Relaxed structures from a DFT study of these cases:
- a Si vacancy with added 2 H near the interface of Si3N4 on Si(001)
- a Si vacancy near the interface of Si3N4 on Si(001)

They can include metastable forms and reference structures, such as a clean host or a free molecule. Learned potentials proposed many of the starting structures, and made any amorphous part.

A periodic cell (H20N72Si162), relaxed in r2SCAN:
254
Lattice="11.5491 0 0 0 11.5491 0 0.5542 0.4135 28.1478" pbc="T T T"
N 6.865 3.529 0.028
N 11.406 5.03 0.082
Si 6.571 8.95 0.051
N 6.565 10.638 0.124
H 0.119 5.989 0.275
N 4.043 3.935 0.458
N 4.165 0.225 0.57
Si 9.72 0.459 0.798
Si 9.932 4.558 0.981
Si 9.727 8.465 0.974
Si 2.485 3.465 1.144
Si 5.645 3.8 1.214
Si 2.557 11.524 1.239
Si 2.819 7.731 1.327
Si 5.652 11.418 1.413
Si 5.215 7.837 1.549
Si 9.973 2.37 2.223
Si 2.131 5.668 2.341
Si 9.777 6.39 2.376
Si 5.888 5.809 2.508
Si 9.636 10.207 2.482
Si 5.996 1.922 2.582
Si 2.17 9.644 2.578
Si 2.272 1.812 2.706
Si 5.721 9.683 2.932
Si 8.04 2.168 3.732
Si 0.192 6.059 3.699
Si 0.206 2.154 3.795
Si 7.876 6.054 3.769
Si 0.105 9.892 3.768
Si 3.969 5.776 3.887
Si 7.829 9.856 3.954
Si 4.149 1.936 4.061
Si 3.844 9.741 4.223
Si 0.186 4.118 5.114
Si 7.933 4.089 5.122
Si 0.175 7.931 5.135
Si 0.168 0.229 5.201
Si 7.897 0.276 5.233
Si 7.854 7.89 5.237
Si 4.049 3.936 5.306
Si 3.951 7.704 5.318
Si 4.007 0.128 5.5
Si 9.832 4.077 6.523
Si 9.815 7.862 6.538
Si 9.812 0.188 6.61
Si 2.065 4.042 6.569
Si 6.022 4.043 6.566
Si 5.931 7.843 6.598
Si 2.023 7.852 6.613
Si 2.015 0.208 6.697
Si 6.014 0.192 6.692
Si 9.815 2.169 7.92
Si 9.818 5.973 7.943
Si 9.811 9.759 7.94
Si 2.039 2.164 7.99
Si 5.978 2.158 7.984
Si 2.055 5.944 7.968
Si 5.968 5.944 7.968
Si 2.067 9.768 7.978
Si 5.971 9.756 7.976
Si 4.008 2.168 9.298
Si 7.912 2.168 9.318
Si 4.008 5.971 9.298
Si 7.89 5.976 9.318
Si 7.894 9.726 9.327
Si 11.711 9.74 9.349
Si 4.018 9.776 9.31
Si 11.688 2.17 9.355
Si 11.714 5.957 9.35
Si 4.016 0.193 10.587
Si 7.914 0.174 10.562
Si 11.703 0.174 10.601
Si 3.998 4.084 10.689
Si 7.885 4.097 10.712
Si 11.716 4.088 10.75
Si 4.013 7.856 10.722
Si 7.861 7.833 10.771
Si 11.739 7.833 10.78
Si 2.082 0.197 11.923
Si 5.982 0.199 11.864
Si 5.922 4.127 12.038
Si 9.796 11.674 11.957
Si 2.111 4.121 12.108
Si 9.795 4.079 12.099
Si 9.796 7.79 12.127
Si 5.897 7.856 12.149
Si 2.138 7.866 12.174
Si 5.994 2.115 13.189
Si 2.022 2.105 13.271
Si 9.786 2.059 13.264
Si 5.945 9.917 13.312
Si 9.796 9.771 13.359
Si 2.11 9.91 13.374
Si 5.862 5.925 13.607
Si 9.796 5.916 13.612
Si 2.151 5.951 13.655
H 4.88 2.072 14.163
H 3.097 2.061 14.297
Si 7.86 1.996 14.527
Si 11.679 2.008 14.585
Si 7.859 9.756 14.675
Si 11.711 9.805 14.715
Si 4.053 10.292 14.651
Si 7.802 5.843 14.941
Si 11.756 5.928 15.011
Si 4.023 6.048 15.214
Si 4.127 8.389 15.959
Si 7.818 11.713 15.95
Si 11.67 11.732 16.047
Si 7.823 3.72 16.073
Si 11.713 3.773 16.093
Si 7.765 7.878 16.142
Si 4.047 0.6 16.187
Si 11.833 7.998 16.244
H 9.596 9.8 17.157
Si 9.681 0.664 17.287
Si 9.775 3.136 17.286
Si 9.731 8.309 17.308
Si 3.976 4.218 17.409
Si 2.352 8.716 17.389
Si 5.978 11.678 17.422
Si 2.057 11.798 17.417
Si 5.914 8.56 17.467
Si 6.168 3.151 17.685
Si 1.757 3.265 17.777
N 6.119 10.119 18.241
N 2.097 10.248 18.285
N 6.334 1.516 18.499
N 1.593 1.623 18.527
N 2.753 7.422 18.519
N 5.637 7.343 18.692
H 6.382 6.66 18.793
N 9.792 3.98 18.886
N 1.272 4.526 18.942
H 11.563 7.175 18.885
H 6.904 10.089 18.904
N 6.686 4.314 18.958
N 4 5.027 19.255
Si 4.162 6.844 19.358
Si 9.913 11.156 19.416
Si 1.335 7.332 19.514
N 11.115 9.888 19.463
Si 9.809 8.709 19.619
Si 8.238 4.051 19.701
Si 11.294 4.236 19.776
Si 1.229 10.146 19.798
Si 0.759 1.352 20.079
N 8.733 10.07 20.135
Si 6.448 1.655 20.237
Si 5.402 4.252 20.164
Si 2.401 4.872 20.25
N 10.648 0.857 20.274
H 10.025 1.639 20.452
N 1.623 8.717 20.539
N 7.834 2.61 20.655
N 5.115 2.676 20.696
N 0.5 2.923 20.674
N 1.726 6.323 20.794
N 1.574 11.52 20.833
H 4.024 10.272 20.857
N 9.294 7.753 20.996
H 6.16 8.702 20.989
N 8.392 5.042 21.114
N 4.127 7.111 21.125
N 10.946 5.063 21.285
N 6.007 0.541 21.521
H 6.508 5.791 21.527
Si 2.563 7.71 21.512
N 5.761 5.11 21.598
Si 8.355 9.208 21.613
Si 9.596 6.149 21.698
N 3.106 4.362 21.757
N 6.625 9.194 21.75
N 3.997 10.382 21.874
Si 8.31 3.583 22.022
Si 11.253 3.488 22.063
Si 4.897 1.771 22.158
Si 4.281 5.688 22.191
Si 2.658 11.457 22.228
Si 5.708 10.552 22.3
N 3.181 1.561 22.354
N 9.795 2.777 22.407
H 11.6 8.766 22.49
Si 2.517 3.092 22.814
H 11.036 11.565 22.802
N 11.32 7.967 23.049
N 2.433 8.063 23.102
N 0.838 3.04 23.22
N 8.975 9.53 23.242
N 9.306 6.41 23.433
N 7.994 3.8 23.73
N 5.454 2.019 23.811
Si 9.832 8.077 23.839
N 2.116 10.825 23.807
N 10.908 11.515 23.813
N 8.235 0.933 23.862
Si 9.113 2.404 23.924
N 4.238 5.934 23.891
Si 1.119 7.421 23.925
N 6.064 10.807 24.006
N 1.377 5.777 24.068
H 4.46 7.915 24.231
Si 9.245 11.072 24.184
N 3.11 3.526 24.341
Si 2.686 9.234 24.313
Si 6.6 0.867 24.444
H 0.616 5.261 24.503
Si 8.405 5.32 24.493
Si 2.841 5.192 24.733
N 4.319 8.811 24.687
Si 11.996 2.735 24.842
Si 0.818 11.53 24.773
N 7.055 6.296 24.887
Si 5.508 5.636 25.011
N 10.29 2.5 25.087
Si 4.481 2.788 25.06
N 1.421 8.42 25.32
Si 5.571 9.758 25.294
N 1.312 1.48 25.527
N 10.114 8.391 25.561
N 5.247 4.135 25.781
N 11.96 4.084 25.892
N 8.826 10.831 25.861
N 9.129 4.879 26.022
N 11.912 10.704 26.146
N 6.587 0.999 26.186
N 3.936 1.729 26.308
Si 10.323 3.719 26.259
N 6.993 8.835 26.284
Si 11.682 9.028 26.265
Si 6.776 7.072 26.445
Si 8.833 9.219 26.36
N 2.824 5.329 26.47
N 4.753 10.573 26.519
N 5.197 6.516 26.557
Si 2.319 1.714 26.939
Si 5.045 0.629 26.998
H 4.047 10.032 27.001
Si 8.014 11.935 27.033
Si 4.451 5.057 27.063
Si 1.426 4.575 27.153
H 10.296 3.257 27.644
Si 8.592 5.08 27.689
N 7.796 6.578 27.69
Si 12.01 11.074 27.826
N 9.045 1.332 27.896
N 2.067 3.182 27.932
H 2.996 8.331 28.043
N 11.615 9.243 28.03
N 2.049 11.884 27.994
H 7.759 2.974 28.124
H 8.384 7.309 28.082
N 8.852 8.996 28.069

A periodic cell (H20N72Si162), relaxed in r2SCAN:
254
Lattice="11.5491 0 0 0 11.5491 0 0.5542 0.4135 28.1478" pbc="T T T"
N 6.871 3.52 0.034
Si 6.58 8.939 0.044
N 11.411 5.021 0.101
N 6.571 10.627 0.131
H 0.104 5.988 0.283
N 4.045 3.928 0.47
N 4.162 0.204 0.575
Si 9.724 0.447 0.809
Si 9.932 4.537 0.984
Si 9.738 8.461 0.97
Si 2.487 3.45 1.151
Si 5.647 3.78 1.218
Si 2.553 11.503 1.238
Si 2.809 7.699 1.325
Si 5.647 11.391 1.417
Si 5.21 7.81 1.533
Si 9.967 2.347 2.23
Si 2.119 5.639 2.35
Si 9.769 6.368 2.379
Si 5.878 5.785 2.508
Si 9.632 10.182 2.494
Si 5.987 1.89 2.577
Si 2.151 9.609 2.574
Si 2.264 1.783 2.704
Si 5.702 9.646 2.928
Si 8.026 2.12 3.726
Si 0.173 6.011 3.712
Si 0.196 2.101 3.797
Si 7.864 6.011 3.767
Si 0.088 9.832 3.785
Si 3.958 5.733 3.891
Si 7.81 9.804 3.948
Si 4.138 1.888 4.057
Si 3.825 9.689 4.221
Si 7.903 4.032 5.111
Si 0.162 4.057 5.117
Si 0.144 0.174 5.206
Si 7.867 0.222 5.223
Si 7.82 7.839 5.237
Si 0.138 7.867 5.168
Si 4.027 3.881 5.301
Si 3.924 7.653 5.324
Si 3.982 11.625 5.495
Si 9.794 3.988 6.51
Si 9.774 0.115 6.602
Si 2.042 3.971 6.566
Si 5.996 3.971 6.562
Si 2 7.782 6.631
Si 5.904 7.777 6.606
Si 9.755 7.784 6.565
Si 1.99 0.145 6.698
Si 5.987 0.128 6.688
Si 9.757 2.084 7.917
Si 9.74 5.855 7.941
Si 9.748 9.698 7.949
Si 2.005 2.095 7.993
Si 5.94 2.086 7.986
Si 2.026 5.856 7.974
Si 5.931 5.863 7.963
Si 2.036 9.707 7.984
Si 5.938 9.694 7.976
Si 3.972 2.081 9.305
Si 7.859 2.071 9.339
Si 11.632 2.086 9.334
Si 7.82 5.815 9.35
Si 3.985 5.86 9.306
Si 11.649 5.856 9.308
Si 3.991 9.702 9.313
Si 11.66 9.662 9.33
Si 7.834 9.666 9.359
Si 11.637 11.643 10.582
Si 3.986 11.66 10.605
Si 7.821 11.662 10.634
Si 3.955 3.972 10.72
Si 11.61 4 10.718
Si 7.852 7.713 10.721
Si 11.68 7.728 10.718
Si 3.993 7.76 10.693
Si 7.746 3.931 10.806
Si 2.023 11.636 11.886
Si 2.009 4.017 12.04
Si 9.748 11.629 11.965
Si 5.886 11.681 11.991
Si 9.708 4.028 12.107
Si 2.074 7.714 12.079
Si 5.914 7.662 12.07
Si 9.769 7.727 12.101
Si 5.769 3.829 12.231
Si 1.891 2.007 13.197
Si 6.017 9.702 13.208
Si 9.688 2.019 13.27
Si 2.022 9.74 13.257
Si 9.794 9.714 13.336
Si 5.661 1.834 13.639
Si 2.087 5.826 13.577
Si 5.848 5.777 13.58
Si 9.753 5.89 13.611
H 3 1.988 14.196
Si 4.048 9.7 14.386
Si 7.779 1.964 14.579
Si 11.6 2.017 14.577
Si 7.875 9.71 14.661
Si 11.707 9.749 14.699
Si 7.77 5.834 14.962
Si 11.732 5.908 14.982
Si 3.977 5.704 15.081
H 4.049 10.893 15.315
Si 4.307 1.43 15.906
Si 4.084 7.992 15.91
Si 7.942 11.664 15.958
Si 11.693 11.721 15.981
Si 7.875 3.727 16.096
Si 11.745 3.789 16.089
Si 7.767 7.901 16.171
Si 11.833 7.972 16.244
Si 4.043 3.683 16.711
H 9.63 9.802 17.131
Si 2.107 0.392 17.277
Si 6.044 0.364 17.266
Si 9.768 0.682 17.295
Si 9.833 3.165 17.295
Si 9.751 8.317 17.329
Si 2.39 8.699 17.327
Si 5.83 8.612 17.358
Si 6.21 3.29 17.705
Si 1.854 3.369 17.745
N 5.611 10.311 17.838
N 2.259 10.348 18.133
H 4.724 10.339 18.348
N 1.657 1.693 18.446
N 6.351 1.614 18.482
N 2.816 7.477 18.515
N 5.637 7.618 18.777
N 9.855 4.029 18.877
N 1.376 4.589 18.944
H 11.623 7.258 18.917
N 6.718 4.407 18.982
H 6.501 7.272 19.18
Si 4.223 6.913 19.419
N 11.25 9.924 19.367
Si 10.025 11.178 19.395
N 4.078 5.18 19.46
Si 1.413 7.404 19.521
Si 9.929 8.743 19.628
Si 8.284 4.112 19.689
Si 1.37 10.224 19.699
Si 11.381 4.288 19.763
Si 0.85 1.409 20.03
N 10.752 0.888 20.238
Si 6.483 1.73 20.23
Si 5.433 4.369 20.208
N 8.891 10.106 20.154
Si 2.517 4.965 20.265
H 10.118 1.657 20.432
N 1.755 8.82 20.492
N 7.892 2.655 20.625
N 0.561 2.96 20.648
N 5.173 2.764 20.714
N 1.702 11.588 20.75
N 1.787 6.41 20.809
H 6.249 8.864 20.883
H 4.042 10.217 20.904
N 9.372 7.784 20.99
N 8.453 5.082 21.11
N 4.209 7.227 21.2
N 11.012 5.094 21.281
N 6.041 0.608 21.513
Si 2.634 7.793 21.518
Si 8.43 9.255 21.598
N 5.827 5.155 21.7
H 6.565 5.846 21.66
Si 9.659 6.178 21.698
N 6.699 9.282 21.697
N 3.122 4.428 21.814
N 4.05 10.426 21.901
Si 11.301 3.506 22.041
Si 8.359 3.616 22.003
Si 4.939 1.84 22.159
Si 4.321 5.753 22.224
Si 2.712 11.512 22.216
Si 5.767 10.613 22.289
N 3.224 1.615 22.357
N 9.839 2.795 22.388
H 11.621 8.817 22.525
Si 2.55 3.143 22.828
H 11.047 11.595 22.801
N 11.341 7.996 23.051
N 2.437 8.123 23.104
N 0.869 3.057 23.213
N 9.003 9.55 23.248
N 9.336 6.431 23.435
N 8.038 3.819 23.712
N 5.48 2.051 23.829
Si 9.854 8.096 23.843
N 2.134 10.873 23.793
N 10.923 11.536 23.812
N 8.261 0.958 23.868
Si 9.151 2.424 23.905
N 4.246 5.978 23.933
Si 1.145 7.457 23.927
N 6.103 10.835 24.004
N 1.393 5.814 24.091
H 4.464 7.937 24.231
Si 9.262 11.092 24.19
Si 2.707 9.282 24.309
N 3.12 3.552 24.374
Si 6.626 0.898 24.454
H 0.625 5.305 24.52
Si 8.428 5.334 24.487
N 4.337 8.838 24.684
Si 12.025 2.762 24.835
Si 2.854 5.224 24.754
Si 0.832 11.557 24.771
N 7.074 6.304 24.895
Si 5.523 5.651 25.028
N 10.32 2.518 25.074
Si 4.495 2.808 25.075
N 1.445 8.461 25.322
Si 5.594 9.779 25.28
N 1.326 1.5 25.532
N 10.133 8.404 25.565
N 5.265 4.15 25.801
N 11.979 4.105 25.895
N 8.838 10.842 25.866
N 9.14 4.881 26.023
N 11.915 10.728 26.144
N 6.602 1.012 26.2
N 3.951 1.742 26.321
Si 10.343 3.728 26.253
N 7.014 8.84 26.285
Si 11.698 9.049 26.261
Si 8.85 9.228 26.361
N 2.837 5.349 26.497
Si 6.8 7.077 26.453
N 4.774 10.585 26.511
N 5.222 6.526 26.583
Si 2.329 1.722 26.942
Si 5.056 0.636 27.002
H 4.065 10.036 26.98
Si 8.02 11.935 27.043
Si 4.464 5.07 27.081
Si 1.438 4.583 27.163
H 10.314 3.247 27.634
Si 8.598 5.07 27.689
N 7.816 6.577 27.701
Si 12.014 11.082 27.824
N 9.048 1.328 27.915
N 2.07 3.183 27.939
H 2.978 8.287 28.042
N 11.624 9.254 28.028
N 2.052 11.885 27.992
H 7.769 2.966 28.127
H 8.418 7.301 28.082
N 8.864 8.996 28.069

A periodic cell (H20N72Si162), relaxed in r2SCAN:
254
Lattice="11.5491 0 0 0 11.5491 0 0.5542 0.4135 28.1478" pbc="T T T"
N 6.865 3.539 0.03
Si 6.568 8.96 0.047
N 11.406 5.038 0.093
N 6.566 10.648 0.129
H 0.11 6.003 0.269
N 4.041 3.941 0.465
N 4.163 0.235 0.578
Si 9.72 0.468 0.796
Si 9.929 4.569 0.983
Si 9.723 8.476 0.973
Si 2.484 3.468 1.145
Si 5.643 3.806 1.213
Si 2.555 11.528 1.241
Si 2.817 7.736 1.319
Si 5.652 11.425 1.416
Si 5.212 7.844 1.543
Si 9.972 2.381 2.216
Si 2.129 5.673 2.333
Si 9.774 6.403 2.374
Si 5.886 5.818 2.5
Si 9.633 10.218 2.478
Si 5.996 1.929 2.578
Si 2.168 9.646 2.572
Si 2.271 1.817 2.706
Si 5.717 9.687 2.928
Si 8.04 2.178 3.721
Si 0.191 6.068 3.689
Si 0.204 2.164 3.786
Si 7.873 6.062 3.759
Si 0.103 9.897 3.757
Si 3.967 5.783 3.879
Si 7.826 9.861 3.944
Si 4.149 1.944 4.055
Si 3.841 9.746 4.217
Si 0.185 4.128 5.103
Si 7.931 4.098 5.11
Si 0.175 7.937 5.123
Si 0.168 0.237 5.183
Si 7.894 0.284 5.215
Si 7.85 7.897 5.225
Si 4.048 3.943 5.296
Si 3.95 7.71 5.309
Si 4.006 0.134 5.489
Si 9.83 4.087 6.508
Si 9.813 7.867 6.519
Si 9.811 0.194 6.583
Si 2.063 4.051 6.557
Si 6.022 4.051 6.553
Si 2.022 7.86 6.601
Si 5.931 7.851 6.586
Si 2.012 0.216 6.679
Si 6.015 0.2 6.675
Si 9.813 2.171 7.89
Si 9.813 5.983 7.927
Si 9.81 9.769 7.908
Si 2.036 2.17 7.972
Si 5.98 2.163 7.965
Si 2.053 5.952 7.954
Si 5.968 5.951 7.953
Si 2.067 9.779 7.96
Si 5.974 9.767 7.959
Si 4.008 2.172 9.274
Si 7.917 2.169 9.292
Si 11.679 2.172 9.326
Si 4.008 5.98 9.28
Si 7.887 5.982 9.304
Si 11.71 5.969 9.331
Si 7.903 9.738 9.299
Si 4.019 9.79 9.287
Si 11.703 9.751 9.318
Si 7.924 0.178 10.541
Si 4.018 0.203 10.569
Si 11.691 0.179 10.573
Si 3.997 4.085 10.66
Si 7.894 4.091 10.685
Si 11.698 4.088 10.713
Si 4.014 7.873 10.694
Si 7.871 7.852 10.742
Si 11.729 7.854 10.751
Si 5.992 0.206 11.839
Si 2.07 0.203 11.886
Si 9.799 11.681 11.948
Si 5.929 4.119 11.998
Si 2.092 4.122 12.052
Si 9.794 4.084 12.085
Si 9.796 7.796 12.11
Si 2.131 7.894 12.131
Si 5.907 7.886 12.108
Si 1.996 2.11 13.224
Si 6.029 2.113 13.171
Si 9.8 2.067 13.258
Si 9.793 9.774 13.344
Si 5.952 9.938 13.303
Si 2.096 9.931 13.354
Si 5.901 5.94 13.518
Si 9.802 5.922 13.598
Si 2.12 5.963 13.564
H 4.896 2.037 14.117
H 3.128 2.077 14.175
Si 7.881 2.017 14.531
Si 11.688 2.028 14.592
Si 4.043 10.324 14.633
Si 7.862 9.759 14.673
Si 11.705 9.794 14.705
Si 7.804 5.849 14.919
Si 11.769 5.927 14.99
Si 4.028 5.96 14.999
Si 4.114 8.357 15.931
Si 7.844 11.723 15.939
Si 11.64 11.727 16.02
Si 7.856 3.738 16.082
Si 11.745 3.787 16.111
Si 7.766 7.878 16.134
Si 11.839 7.989 16.236
Si 4.007 0.684 16.299
Si 4 3.237 16.731
H 9.61 9.793 17.142
Si 9.688 0.685 17.302
Si 9.802 3.166 17.289
Si 9.737 8.303 17.305
Si 2.357 8.682 17.395
Si 6.038 11.707 17.446
Si 1.964 11.793 17.448
Si 5.897 8.534 17.45
Si 6.228 3.128 17.709
Si 1.78 3.217 17.801
N 6.065 10.119 18.194
N 2.096 10.239 18.269
N 6.424 1.494 18.534
N 1.503 1.584 18.546
N 2.771 7.423 18.532
H 6.362 6.627 18.727
N 5.648 7.35 18.699
N 9.809 3.995 18.889
H 11.59 7.166 18.896
H 6.791 10.075 18.922
N 6.673 4.309 18.963
N 1.342 4.484 18.965
N 4.029 5.081 19.433
Si 4.181 6.815 19.389
Si 9.903 11.155 19.433
Si 1.361 7.321 19.535
N 11.116 9.894 19.459
Si 9.811 8.71 19.616
Si 8.243 4.062 19.706
Si 11.331 4.233 19.782
Si 1.233 10.14 19.807
Si 0.712 1.333 20.12
N 8.72 10.06 20.118
Si 5.378 4.277 20.189
N 10.607 0.831 20.342
Si 6.469 1.666 20.274
Si 2.486 4.878 20.265
N 1.634 8.718 20.547
H 9.988 1.608 20.554
N 7.847 2.629 20.673
N 5.125 2.677 20.703
N 0.472 2.905 20.69
N 1.761 6.321 20.811
N 1.567 11.513 20.847
H 4.015 10.251 20.881
N 9.302 7.761 20.995
N 8.403 5.061 21.11
H 6.116 8.633 21.085
N 4.169 7.165 21.173
N 10.964 5.074 21.284
N 6.014 0.548 21.544
Si 2.59 7.717 21.527
H 6.529 5.774 21.593
Si 8.348 9.208 21.608
N 5.79 5.085 21.665
Si 9.611 6.158 21.697
N 3.102 4.363 21.815
N 6.622 9.201 21.763
N 3.995 10.393 21.893
Si 8.302 3.613 22.036
Si 11.252 3.503 22.075
Si 4.89 1.783 22.167
Si 4.298 5.697 22.209
Si 2.655 11.464 22.244
Si 5.707 10.559 22.316
N 3.175 1.567 22.372
N 9.789 2.809 22.427
H 11.603 8.768 22.488
Si 2.513 3.101 22.845
H 11.032 11.575 22.807
N 11.316 7.975 23.051
N 2.423 8.077 23.114
N 0.83 3.042 23.235
N 8.974 9.544 23.235
N 9.303 6.422 23.433
N 7.984 3.818 23.745
N 5.447 2.032 23.823
Si 9.829 8.091 23.837
N 2.11 10.834 23.822
N 10.902 11.528 23.818
N 8.229 0.949 23.868
Si 9.104 2.423 23.936
N 4.232 5.947 23.915
Si 1.114 7.428 23.932
N 6.06 10.818 24.021
N 1.368 5.785 24.086
Si 9.239 11.086 24.183
H 4.449 7.92 24.251
Si 2.678 9.241 24.324
N 3.095 3.53 24.379
Si 6.594 0.88 24.45
H 0.608 5.272 24.524
Si 8.402 5.338 24.498
Si 2.836 5.204 24.744
N 4.311 8.82 24.703
Si 0.81 11.54 24.781
Si 11.986 2.742 24.854
N 7.052 6.312 24.898
Si 5.506 5.645 25.022
N 10.28 2.508 25.103
Si 4.478 2.799 25.075
N 1.413 8.427 25.33
Si 5.564 9.767 25.304
N 1.302 1.486 25.541
N 10.107 8.401 25.561
N 5.249 4.144 25.796
N 11.954 4.09 25.906
N 8.82 10.842 25.861
N 9.129 4.9 26.028
N 6.583 1.011 26.194
N 11.901 10.712 26.152
N 3.934 1.735 26.32
Si 10.317 3.733 26.267
N 6.99 8.846 26.292
Si 11.675 9.035 26.268
Si 8.829 9.23 26.36
N 2.821 5.343 26.485
Si 6.773 7.082 26.455
N 4.754 10.58 26.536
N 5.197 6.525 26.574
Si 2.315 1.722 26.944
Si 8.011 0.396 27.035
Si 5.044 0.637 27.006
H 4.037 10.044 27.007
Si 4.447 5.068 27.072
Si 1.424 4.583 27.161
H 10.281 3.275 27.654
Si 8.59 5.094 27.693
N 7.793 6.591 27.703
Si 12.008 11.08 27.829
N 9.042 1.341 27.9
N 2.062 3.188 27.94
H 2.991 8.336 28.036
N 11.614 9.249 28.035
N 2.046 11.889 27.999
H 7.759 2.984 28.121
H 8.387 7.322 28.085
N 8.85 9.008 28.069
